Relaxed structures: BaSrAu4

Films of BaSrAu4 with (11-20) faces were cut to different thicknesses. Each has the bulk's composition, and bare surfaces. The in-plane lattice was held at the bulk's, and all atoms relaxed.

The (11-20) surface of BaSrAu4 (P6/mmm), 4.8 Å film, relaxed in r2SCAN:
12
Lattice="8.0404 0 0 0 8.323 0 0 0 15.3805" pbc="T T F"
Au 2.225 1.441 6.3
Au 5.815 1.441 6.3
Au 2.225 6.882 6.3
Au 5.815 6.882 6.3
Sr 4.02 4.162 6.928
Ba 0 4.162 7.073
Ba 0 0 8.308
Sr 4.02 0 8.453
Au 2.225 2.721 9.081
Au 5.815 2.721 9.081
Au 2.225 5.602 9.081
Au 5.815 5.602 9.081

The (11-20) surface of BaSrAu4 (P6/mmm), 4.8 Å film, relaxed in PBEsol:
12
Lattice="7.8653 0 0 0 8.2446 0 0 0 15.3805" pbc="T T F"
Au 2.333 1.388 6.392
Au 5.532 1.388 6.392
Au 2.333 6.856 6.392
Au 5.532 6.856 6.392
Sr 3.933 4.122 6.72
Ba 0 4.122 7.165
Ba 0 0 8.216
Sr 3.933 0 8.661
Au 2.333 2.734 8.989
Au 5.532 2.734 8.989
Au 2.333 5.511 8.989
Au 5.532 5.511 8.989

The (11-20) surface of BaSrAu4 (P6/mmm), 7.1 Å film, relaxed in r2SCAN:
18
Lattice="8.0404 0 0 0 8.323 0 0 0 17.7604" pbc="T T F"
Au 2.327 1.376 6.523
Au 5.713 1.376 6.523
Au 2.327 6.947 6.523
Au 5.713 6.947 6.523
Ba 0 4.162 6.56
Sr 4.02 4.162 6.816
Ba 0 0 8.88
Sr 4.02 0 8.88
Au 1.989 2.788 8.88
Au 6.052 2.788 8.88
Au 1.989 5.535 8.88
Au 6.052 5.535 8.88
Sr 4.02 4.162 10.945
Au 2.327 1.376 11.237
Au 5.713 1.376 11.237
Ba 0 4.162 11.2
Au 2.327 6.947 11.237
Au 5.713 6.947 11.237

The (11-20) surface of BaSrAu4 (P6/mmm), 7.1 Å film, relaxed in PBEsol:
18
Lattice="7.8653 0 0 0 8.2446 0 0 0 17.7604" pbc="T T F"
Au 2.373 1.37 6.547
Au 5.492 1.37 6.547
Au 2.373 6.875 6.547
Au 5.492 6.875 6.547
Ba 0 4.122 6.551
Sr 3.933 4.122 6.872
Ba 0 0 8.88
Sr 3.933 0 8.88
Au 1.877 2.752 8.88
Au 5.988 2.752 8.88
Au 1.877 5.492 8.88
Au 5.988 5.492 8.88
Sr 3.933 4.122 10.888
Au 2.373 1.37 11.213
Au 5.492 1.37 11.213
Ba 0 4.122 11.21
Au 2.373 6.875 11.213
Au 5.492 6.875 11.213

The (11-20) surface of BaSrAu4 (P6/mmm), 9.5 Å film, relaxed in r2SCAN:
24
Lattice="8.0404 0 0 0 8.323 0 0 0 20.1404" pbc="T T F"
Au 2.444 1.402 6.501
Au 5.596 1.402 6.501
Ba 0 4.162 6.549
Au 2.444 6.921 6.501
Au 5.596 6.921 6.501
Sr 4.02 4.162 6.887
Ba 0 0 8.598
Au 1.965 2.785 8.905
Au 6.075 2.785 8.905
Au 1.965 5.538 8.905
Au 6.075 5.538 8.905
Sr 4.02 0 8.992
Sr 4.02 4.162 11.148
Au 1.965 1.377 11.235
Au 6.075 1.377 11.235
Au 1.965 6.946 11.235
Au 6.075 6.946 11.235
Ba 0 4.162 11.542
Sr 4.02 0 13.253
Ba 0 0 13.591
Au 2.444 2.76 13.64
Au 5.596 2.76 13.64
Au 2.444 5.563 13.64
Au 5.596 5.563 13.64

The (11-20) surface of BaSrAu4 (P6/mmm), 9.5 Å film, relaxed in PBEsol:
24
Lattice="7.8653 0 0 0 8.2446 0 0 0 20.1404" pbc="T T F"
Ba 0 4.122 6.529
Au 2.449 1.381 6.563
Au 5.416 1.381 6.563
Au 2.449 6.863 6.563
Au 5.416 6.863 6.563
Sr 3.933 4.122 6.972
Ba 0 0 8.559
Au 1.838 2.754 8.907
Au 6.027 2.754 8.907
Au 1.838 5.491 8.907
Au 6.027 5.491 8.907
Sr 3.933 0 9.058
Sr 3.933 4.122 11.082
Au 1.838 1.369 11.233
Au 6.027 1.369 11.233
Au 1.838 6.876 11.233
Au 6.027 6.876 11.233
Ba 0 4.122 11.581
Sr 3.933 0 13.169
Ba 0 0 13.611
Au 2.449 2.741 13.577
Au 5.416 2.741 13.577
Au 2.449 5.504 13.577
Au 5.416 5.504 13.577
